Relaxed structures: BiOCl on In2Se3-tet

In the stack, the two sheets are strained by up to about 3% to share a cell.

The stack (Bi28Cl28In30O28Se45), relaxed in r2SCAN+rVV10:
159
Lattice="12.136 0 0 2.2262 17.2552 0 0 0 29.462" pbc="T T F"
Se 0.003 0.002 6.991
Se 4.048 0.005 6.991
Se 8.095 0.005 6.992
Se 2.067 3.455 6.99
Se 6.112 3.456 6.989
Se 10.159 3.454 6.989
Se 4.131 6.908 6.986
Se 8.175 6.905 6.988
Se 12.223 6.909 6.99
Se 2.149 10.359 6.989
Se 6.195 10.358 6.987
Se 10.241 10.359 6.989
Se 4.21 13.81 6.991
Se 8.259 13.809 6.992
Se 12.3 13.808 6.991
In 2.031 1.145 8.314
In 6.078 1.145 8.311
In 10.124 1.146 8.311
In 4.095 4.597 8.308
In 8.141 4.595 8.31
In 12.186 4.598 8.312
In 2.117 8.049 8.31
In 6.159 8.046 8.311
In 10.203 8.046 8.309
In 4.179 11.497 8.309
In 8.222 11.497 8.309
In 12.268 11.496 8.313
In 2.191 14.947 8.312
In 6.24 14.949 8.31
In 10.286 14.95 8.316
Se 4.074 2.296 10.002
Se 8.116 2.298 10
Se 12.164 2.297 9.996
Se 2.089 5.747 9.997
Se 6.13 5.749 9.993
Se 10.18 5.748 9.988
Se 4.147 9.201 9.992
Se 8.196 9.201 9.988
Se 12.241 9.199 10
Se 10.259 12.649 10.007
Se 2.166 12.652 9.999
Se 6.215 12.653 9.998
Se 4.235 16.102 10.002
Se 8.279 16.099 10.007
Se 12.322 16.104 10.004
In 4.085 2.309 12.514
In 8.125 2.309 12.511
In 12.183 2.309 12.505
In 2.1 5.76 12.507
In 6.138 5.762 12.501
In 10.192 5.762 12.494
In 4.151 9.215 12.501
In 8.206 9.217 12.495
In 12.245 9.208 12.511
In 2.169 12.667 12.511
In 6.223 12.667 12.51
In 10.267 12.662 12.52
In 4.248 16.115 12.514
In 8.287 16.114 12.522
In 12.334 16.12 12.518
Se 10.163 3.449 13.738
Se 8.17 6.899 13.724
Se 6.176 10.343 13.737
Se 8.088 0.003 13.774
Se 2.071 3.444 13.763
Se 6.111 3.458 13.762
Se 4.12 6.908 13.752
Se 12.216 6.888 13.755
Se 10.223 10.338 13.764
Se 2.129 10.354 13.758
Se 4.196 13.796 13.758
Se 8.245 13.794 13.775
Se 12.286 13.806 13.773
Se 6.272 17.248 13.776
Se 2.229 17.253 13.761
Cl 2.116 0.787 17.136
Cl 5.746 2.003 17.149
Cl 0.852 4.492 17.144
Cl 3.249 9.404 17.149
Cl 10.495 11.893 17.148
Cl 1.988 13.105 17.138
Cl 5.617 14.345 17.149
Cl 9.233 15.578 17.144
Cl 12.846 16.807 17.146
Cl 9.359 3.247 17.175
Cl 4.497 5.697 17.157
Cl 8.118 6.951 17.195
Cl 11.739 8.199 17.154
Cl 6.881 10.653 17.178
Bi 8.19 0.783 18.536
Bi 11.82 2.017 18.54
Bi 3.309 3.25 18.537
Bi 6.934 4.481 18.542
Bi 10.563 5.716 18.544
Bi 2.051 6.949 18.54
Bi 5.676 8.182 18.544
Bi 9.305 9.416 18.541
Bi 12.93 10.647 18.537
Bi 4.42 11.881 18.54
Bi 8.048 13.114 18.536
Bi 11.673 14.343 18.535
Bi 3.165 15.577 18.538
Bi 6.792 16.809 18.534
O 0.31 0.17 19.787
O 6.377 0.168 19.81
O 3.935 1.402 19.788
O 10.006 1.402 19.81
O 1.494 2.635 19.808
O 7.56 2.632 19.792
O 5.119 3.864 19.812
O 11.19 3.868 19.791
O 2.679 5.099 19.788
O 8.748 5.099 19.815
O 6.304 6.331 19.793
O 12.375 6.333 19.81
O 3.864 7.563 19.81
O 9.935 7.566 19.793
O 1.424 8.797 19.788
O 7.491 8.798 19.814
O 5.049 10.029 19.791
O 11.12 10.033 19.811
O 2.61 11.262 19.809
O 8.679 11.264 19.792
O 6.234 12.496 19.811
O 12.304 12.495 19.789
O 3.794 13.727 19.787
O 9.863 13.729 19.811
O 7.42 14.96 19.789
O 13.489 14.96 19.808
O 4.976 16.193 19.808
O 11.045 16.192 19.79
Bi 2.125 0.785 21.067
Bi 5.75 2.017 21.067
Bi 9.375 3.25 21.067
Bi 0.868 4.483 21.068
Bi 4.493 5.715 21.068
Bi 8.119 6.949 21.067
Bi 11.745 8.182 21.068
Bi 3.236 9.414 21.068
Bi 6.864 10.647 21.067
Bi 10.489 11.88 21.067
Bi 1.979 13.113 21.066
Bi 5.608 14.344 21.066
Bi 9.232 15.577 21.066
Bi 12.857 16.809 21.066
Cl 8.19 0.784 22.445
Cl 11.82 2.017 22.445
Cl 3.31 3.249 22.444
Cl 6.934 4.482 22.445
Cl 10.561 5.714 22.443
Cl 2.053 6.949 22.442
Cl 5.674 8.182 22.444
Cl 9.303 9.412 22.445
Cl 12.934 10.645 22.445
Cl 4.424 11.877 22.443
Cl 8.048 13.11 22.445
Cl 11.674 14.342 22.443
Cl 3.166 15.577 22.442
Cl 6.787 16.809 22.444
